Relaxed structures from a DFT study of a free-standing 1.16 nm diameter [10-10] nanowire of Os (P63/mmc); 36 atoms per repeat

They can include metastable forms, forms that only their symmetry keeps from distorting, and reference structures, such as a clean host or a free molecule. Many lattices were held, and may come from another functional.

A wire (36 Os atoms), relaxed in PBEsol:
36
Lattice="4.7467 0 0 0 22 0 0 -11 19.0526" pbc="T F F"
Os 3.92 3.482 5.308
Os 1.6 4.876 5.314
Os 3.973 6.124 5.314
Os 1.547 7.518 5.308
Os 1.617 2.302 5.361
Os 3.99 8.699 5.361
Os 3.162 2.03 7.34
Os 0.789 8.97 7.34
Os 0.775 3.507 7.394
Os 3.165 4.798 7.378
Os 0.791 6.201 7.378
Os 3.149 7.493 7.394
Os 0.767 0.919 7.463
Os 3.14 10.081 7.463
Os 3.971 0.818 9.526
Os 1.633 2.094 9.526
Os 3.94 3.412 9.526
Os 1.58 4.834 9.526
Os 3.954 6.166 9.526
Os 1.567 7.588 9.526
Os 4.006 8.906 9.526
Os 1.598 10.182 9.526
Os 0.767 0.919 11.59
Os 3.14 10.081 11.59
Os 3.162 2.03 11.712
Os 0.775 3.507 11.659
Os 3.165 4.799 11.675
Os 0.791 6.201 11.675
Os 3.149 7.493 11.659
Os 0.789 8.97 11.712
Os 1.617 2.301 13.692
Os 3.92 3.482 13.745
Os 1.6 4.876 13.738
Os 3.973 6.124 13.738
Os 1.547 7.518 13.745
Os 3.99 8.699 13.692

A wire (36 Os atoms), relaxed in r2SCAN:
36
Lattice="4.7467 0 0 0 22 0 0 -11 19.0526" pbc="T F F"
Os 1.616 2.288 5.345
Os 3.917 3.476 5.289
Os 1.601 4.876 5.299
Os 3.974 6.124 5.299
Os 1.544 7.524 5.289
Os 3.989 8.712 5.345
Os 3.163 2.016 7.325
Os 0.79 8.984 7.325
Os 0.776 3.498 7.384
Os 3.166 4.793 7.369
Os 0.793 6.207 7.369
Os 3.149 7.502 7.384
Os 0.767 0.9 7.464
Os 3.141 10.1 7.464
Os 3.975 0.795 9.526
Os 1.633 2.074 9.526
Os 3.935 3.398 9.526
Os 1.581 4.831 9.526
Os 3.954 6.169 9.526
Os 1.562 7.602 9.526
Os 4.007 8.926 9.526
Os 1.602 10.205 9.526
Os 0.767 0.9 11.589
Os 3.141 10.1 11.589
Os 3.163 2.016 11.727
Os 0.776 3.498 11.669
Os 3.166 4.793 11.684
Os 0.793 6.207 11.684
Os 3.149 7.502 11.669
Os 0.79 8.984 11.727
Os 1.616 2.288 13.708
Os 3.989 8.712 13.708
Os 3.917 3.476 13.764
Os 1.601 4.876 13.754
Os 3.974 6.124 13.754
Os 1.544 7.524 13.764

A wire (36 Os atoms, net moment 5.2 μB), relaxed in r2SCAN:
36
Lattice="4.7467 0 0 0 22 0 0 -11 19.0526" pbc="T F F"
Os 1.632 2.312 5.318
Os 3.927 3.464 5.293
Os 1.6 4.874 5.304
Os 3.973 6.126 5.304
Os 1.553 7.536 5.293
Os 4.005 8.688 5.318
Os 3.158 2.007 7.331
Os 0.784 8.992 7.331
Os 0.788 3.497 7.386
Os 3.167 4.793 7.373
Os 0.794 6.207 7.373
Os 3.161 7.503 7.386
Os 0.747 0.911 7.455
Os 3.12 10.089 7.455
Os 3.959 0.771 9.526
Os 1.628 2.076 9.526
Os 3.934 3.39 9.526
Os 1.581 4.837 9.526
Os 3.955 6.163 9.526
Os 1.561 7.61 9.526
Os 4.002 8.924 9.526
Os 1.586 10.229 9.526
Os 0.747 0.911 11.597
Os 3.12 10.089 11.597
Os 3.158 2.008 11.721
Os 0.788 3.497 11.666
Os 3.167 4.793 11.68
Os 0.794 6.207 11.68
Os 3.161 7.503 11.666
Os 0.784 8.993 11.721
Os 1.632 2.312 13.734
Os 1.6 4.874 13.749
Os 3.973 6.126 13.749
Os 4.005 8.688 13.734
Os 3.927 3.464 13.76
Os 1.553 7.536 13.76
